Relaxed surfaces of N3YZr2 (P-3m1)

Miller indices refer to the conventional cell with roughly a = 3.3 Å, c = 32.6 Å. A slab's termination, or an adsorbate's site, needn't be the most stable one. Unless it was free, the lattice is the bulk crystal's, which may come from another functional.

A (01-18) slab (60 N, 20 Y and 40 Zr atoms), relaxed in r2SCAN with the first 24 atoms held:
120
Lattice="3.311 0 0 0 39.703 0 0 0 25.1448" pbc="T T F"
N 1.656 8.615 12.331
Y 0 6.817 12.433
Zr 0 10.201 12.379
N 1.656 11.812 12.41
Zr 0 13.432 12.435
Y 0 3.377 12.525
N 1.656 5.134 12.453
N 1.656 15.05 12.46
Zr 0 16.666 12.487
N 1.656 18.279 12.516
Zr 0 19.891 12.546
N 1.656 1.657 12.572
N 1.656 21.508 12.572
Zr 0 23.126 12.598
N 1.656 24.738 12.629
Y 0 39.639 12.619
Zr 0 26.351 12.658
N 1.656 27.966 12.685
Zr 0 29.585 12.71
N 1.656 31.205 12.735
Y 0 36.2 12.712
N 1.656 37.883 12.692
Zr 0 32.816 12.765
N 1.656 34.401 12.814
N 1.656 1.739 7.707
Y 0 3.411 7.679
N 1.656 5.394 7.702
Y 0 39.625 7.743
N 1.656 8.574 7.774
N 1.656 11.837 7.794
N 1.656 15.066 7.834
N 1.656 37.899 7.816
Zr 0 6.924 7.858
Zr 0 10.222 7.941
N 1.656 18.306 7.896
N 1.656 21.506 7.945
N 1.656 34.421 7.949
Y 0 36.173 7.85
Zr 0 13.467 7.98
Zr 0 16.679 8.04
N 1.656 24.716 8.005
Y 0 32.753 7.983
Zr 0 19.907 8.088
N 1.656 27.885 8.05
N 1.656 31.014 8.117
Zr 0 23.118 8.152
Zr 0 26.304 8.21
Zr 0 29.455 8.26
N 0 3.437 10.009
N 0 6.945 9.972
Y 1.656 1.667 10.11
Y 1.656 5.113 10.079
Zr 1.656 8.591 10.091
N 0 10.186 10.1
Zr 1.656 11.806 10.134
N 0 13.433 10.143
N 0 39.653 10.107
Zr 1.656 15.061 10.177
N 0 16.667 10.211
Zr 1.656 18.279 10.234
N 0 36.181 10.229
Y 1.656 37.927 10.205
N 0 19.889 10.259
Zr 1.656 21.503 10.288
N 0 23.107 10.327
Y 1.656 34.496 10.327
Zr 1.656 24.701 10.353
N 0 26.315 10.378
Zr 1.656 27.94 10.409
N 0 29.55 10.426
Zr 1.656 31.147 10.424
N 0 32.719 10.385
Zr 1.656 11.869 14.721
N 0 13.467 14.719
Zr 1.656 15.077 14.736
Y 1.656 8.52 14.818
N 0 10.298 14.76
N 0 16.701 14.767
Zr 1.656 18.316 14.792
N 0 19.909 14.818
Y 1.656 5.09 14.94
N 0 6.835 14.916
Zr 1.656 21.513 14.856
N 0 23.128 14.886
Zr 1.656 24.738 14.911
N 0 26.35 14.934
Y 1.656 1.647 15.035
N 0 3.363 15.038
Zr 1.656 27.956 14.967
N 0 29.583 15.002
Zr 1.656 31.211 15.011
N 0 32.831 15.045
Zr 1.656 34.425 15.054
Y 1.656 37.904 15.066
N 0 39.58 15.136
N 0 36.071 15.173
Zr 0 13.562 16.884
Zr 0 16.712 16.935
N 1.656 12.002 17.028
Zr 0 19.898 16.993
N 1.656 15.132 17.094
N 1.656 18.301 17.139
Zr 0 23.11 17.057
Zr 0 26.338 17.105
N 1.656 8.595 17.195
Y 0 10.263 17.162
N 1.656 21.51 17.2
N 1.656 24.71 17.248
Zr 0 29.549 17.165
Zr 0 32.794 17.203
N 1.656 5.117 17.329
Y 0 6.844 17.294
N 1.656 27.95 17.311
Zr 0 36.093 17.287
N 1.656 1.575 17.438
Y 0 3.392 17.402
N 1.656 31.179 17.351
N 1.656 34.442 17.371
N 1.656 37.622 17.443
Y 0 39.605 17.466
